Relaxed structures: P42/mnm IrO2(100) on Pnma YCrO3(100)

3 cells of IrO2(100) on 1 of YCrO3(100), with [01-1] along [001]; the film is strained by −2.8% and −4.5% in the plane and +4.8% along its normal. The learned potential PET-MAD placed the film on the substrate, for up to three pairs of terminations. DFT then relaxed up to 6 Å on each side of the interface, with the rest of the substrate held and the rest of the film rigid, and the same atoms of each slab alone.

The interface (14 Cr, 18 Ir, 78 O and 14 Y atoms), relaxed in r2SCAN+rVV10:
124
Lattice="5.2268 0 0 0 7.5238 0 0 0 46.08" pbc="T T F"
O 3.489 0.15 6.601
O 3.488 3.614 6.598
O 0.537 1.883 7.206
Y 2.733 5.644 7.2
O 4.915 5.644 7.537
Cr 5.102 0.126 7.575
Cr 5.1 3.639 7.572
Y 2.654 1.884 7.717
O 1.548 4.156 8.552
O 1.55 7.13 8.552
O 4.228 0.383 9.255
O 4.226 3.375 9.252
Y 0.137 5.643 9.849
O 2.045 1.882 10.021
Cr 2.589 0.023 10.237
Cr 2.589 3.741 10.237
O 3.14 5.643 10.375
Y 5.125 1.881 10.661
O 1.024 4.178 11.366
O 1.025 7.107 11.367
O 3.621 0.408 11.933
O 3.621 3.354 11.933
Y 2.518 5.643 12.652
O 0.557 1.881 12.833
Cr 0 0 13.029
Cr 0 3.762 13.029
O 4.67 5.643 13.225
Y 2.709 1.881 13.406
O 1.606 4.17 14.125
O 1.606 7.116 14.125
O 4.219 0.408 14.697
O 4.219 3.354 14.697
Y 0.095 5.643 15.415
O 2.056 1.881 15.596
Cr 2.613 0 15.792
Cr 2.613 3.762 15.792
O 3.171 5.643 15.989
Y 5.132 1.881 16.17
O 1.008 4.17 16.888
O 1.008 7.116 16.888
O 3.621 0.408 17.46
O 3.621 3.354 17.46
Y 2.518 5.643 18.179
O 0.557 1.881 18.36
Cr 0 0 18.556
Cr 0 3.762 18.556
O 4.67 5.643 18.752
Y 2.709 1.881 18.933
O 1.606 4.17 19.652
O 1.606 7.116 19.652
O 4.226 0.331 20.227
O 4.231 3.351 20.157
O 2.14 1.887 21.101
Y 0.053 5.708 21.073
Cr 2.606 0.007 21.314
Cr 2.669 3.745 21.275
O 3.008 5.638 21.502
Y 5.167 1.815 21.586
O 1 7.462 22.407
O 3.889 3.221 22.679
O 1.338 3.747 22.773
O 3.62 0.405 22.985
O 4.91 5.622 23.446
Y 2.609 5.657 23.776
Y 2.493 2.042 23.995
Cr 5.063 3.831 24.074
Cr 5.14 7.394 24.177
O 0.132 1.864 24.668
O 3.396 4.043 25.042
O 1.542 7.04 25.038
O 4.04 6.725 25.679
O 0.7 4.259 25.761
O 2.531 1.777 26.09
Ir 0.761 2.446 26.662
Ir 4.23 4.929 26.655
Ir 2.465 7.461 26.709
O 0.85 0.663 27.538
O 4.347 3.168 27.494
O 2.58 5.646 27.474
O 3.469 0.626 28.231
O 1.688 3.146 28.227
O 5.216 5.698 28.164
Ir 3.357 2.442 29.012
Ir 1.608 4.95 29.006
Ir 5.1 7.457 29.034
O 4.967 1.712 29.88
O 3.228 4.224 29.857
O 1.499 6.725 29.865
O 2.366 1.719 30.533
O 0.62 4.229 30.532
O 4.106 6.727 30.539
Ir 0.743 2.447 31.38
Ir 4.224 4.95 31.378
Ir 2.485 7.459 31.379
O 0.86 0.662 32.223
O 4.345 3.17 32.223
O 2.602 5.678 32.223
O 3.474 0.665 32.896
O 1.732 3.173 32.896
O 5.216 5.68 32.896
Ir 3.353 2.449 33.732
Ir 1.611 4.957 33.732
Ir 5.095 7.465 33.732
O 4.981 1.725 34.571
O 3.239 4.233 34.571
O 1.497 6.741 34.571
O 2.37 1.728 35.251
O 0.627 4.236 35.251
O 4.112 6.744 35.251
Ir 0.74 2.448 36.095
Ir 4.224 4.956 36.095
Ir 2.482 7.464 36.095
O 0.807 0.63 36.878
O 4.292 3.138 36.878
O 2.55 5.646 36.878
O 3.474 0.665 37.604
O 1.732 3.173 37.604
O 5.216 5.681 37.604
Ir 3.391 2.474 38.453
Ir 1.649 4.982 38.453
Ir 5.134 7.49 38.453
O 4.718 1.541 39.479
O 2.976 4.049 39.479
O 1.233 6.557 39.479

The slab of Pnma YCrO3(100) alone (14 Cr, 42 O and 14 Y atoms), relaxed in r2SCAN+rVV10:
70
Lattice="5.2268 0 0 0 7.5238 0 0 0 32" pbc="T T F"
O 3.489 0.15 6.808
O 3.488 3.614 6.805
O 0.537 1.883 7.413
Y 2.733 5.644 7.407
O 4.915 5.644 7.745
Cr 5.102 0.126 7.782
Cr 5.1 3.639 7.78
Y 2.654 1.884 7.925
O 1.548 4.156 8.76
O 1.55 7.13 8.76
O 4.228 0.383 9.462
O 4.226 3.375 9.459
Y 0.137 5.643 10.056
O 2.045 1.882 10.229
Cr 2.589 0.023 10.444
Cr 2.589 3.741 10.444
O 3.14 5.643 10.582
Y 5.125 1.881 10.868
O 1.024 4.178 11.573
O 1.025 7.107 11.574
O 3.621 0.408 12.14
O 3.621 3.354 12.14
Y 2.518 5.643 12.859
O 0.557 1.881 13.04
Cr 0 0 13.236
Cr 0 3.762 13.236
O 4.67 5.643 13.432
Y 2.709 1.881 13.614
O 1.606 4.17 14.332
O 1.606 7.116 14.332
O 4.219 0.408 14.904
O 4.219 3.354 14.904
Y 0.095 5.643 15.622
O 2.056 1.881 15.803
Cr 2.613 0 16
Cr 2.613 3.762 16
O 3.171 5.643 16.196
Y 5.132 1.881 16.377
O 1.008 4.17 17.096
O 1.008 7.116 17.096
O 3.621 0.408 17.667
O 3.621 3.354 17.667
Y 2.518 5.643 18.386
O 0.557 1.881 18.567
Cr 0 0 18.763
Cr 0 3.762 18.763
O 4.67 5.643 18.959
Y 2.709 1.881 19.14
O 1.606 4.17 19.859
O 1.606 7.116 19.859
O 4.207 0.406 20.413
O 4.206 3.357 20.414
Y 0.08 5.644 21.133
O 2.075 1.883 21.397
Cr 2.629 3.777 21.532
Cr 2.629 7.51 21.533
O 3.163 5.643 21.759
Y 5.089 1.882 21.904
O 0.987 4.132 22.554
O 0.986 7.155 22.554
O 3.676 0.395 23.167
O 3.679 3.371 23.171
Y 2.622 5.645 24.043
O 0.374 1.88 24.177
Cr 0.154 3.851 24.218
Cr 0.157 7.439 24.22
Y 2.522 1.882 24.489
O 4.789 5.647 24.512
O 1.792 3.909 25.16
O 1.796 7.38 25.161

The strained slab of P42/mnm IrO2(100) alone (18 Ir and 36 O atoms), relaxed in r2SCAN+rVV10:
54
Lattice="5.2268 0 0 0 7.5238 0 0 0 26.88" pbc="T T F"
O 2.188 1.584 6.607
O 0.445 4.092 6.607
O 3.93 6.6 6.607
Ir 0.747 2.438 7.536
Ir 4.232 4.945 7.536
Ir 2.49 7.453 7.536
O 0.79 0.608 8.349
O 4.275 3.115 8.348
O 2.533 5.623 8.348
O 3.357 0.581 9.167
O 1.615 3.089 9.167
O 5.099 5.597 9.167
Ir 3.332 2.427 9.897
Ir 1.589 4.934 9.896
Ir 5.074 7.442 9.897
O 4.963 1.708 10.742
O 3.22 4.216 10.742
O 1.478 6.723 10.742
O 2.347 1.708 11.44
O 0.605 4.216 11.44
O 4.09 6.724 11.44
Ir 0.715 2.427 12.268
Ir 4.2 4.935 12.268
Ir 2.457 7.443 12.268
O 0.833 0.644 13.109
O 4.318 3.152 13.109
O 2.575 5.66 13.109
O 3.447 0.646 13.782
O 1.705 3.154 13.782
O 5.189 5.662 13.782
Ir 3.326 2.431 14.618
Ir 1.584 4.939 14.618
Ir 5.068 7.447 14.618
O 4.954 1.707 15.457
O 3.212 4.215 15.457
O 1.47 6.723 15.457
O 2.343 1.71 16.137
O 0.6 4.217 16.137
O 4.085 6.725 16.137
Ir 0.713 2.43 16.981
Ir 4.197 4.938 16.981
Ir 2.455 7.446 16.981
O 0.78 0.612 17.764
O 4.265 3.12 17.764
O 2.523 5.628 17.764
O 3.447 0.646 18.49
O 1.705 3.154 18.49
O 5.189 5.662 18.49
Ir 3.364 2.455 19.339
Ir 1.622 4.963 19.339
Ir 5.107 7.471 19.339
O 4.691 1.523 20.365
O 2.949 4.03 20.365
O 1.206 6.538 20.365
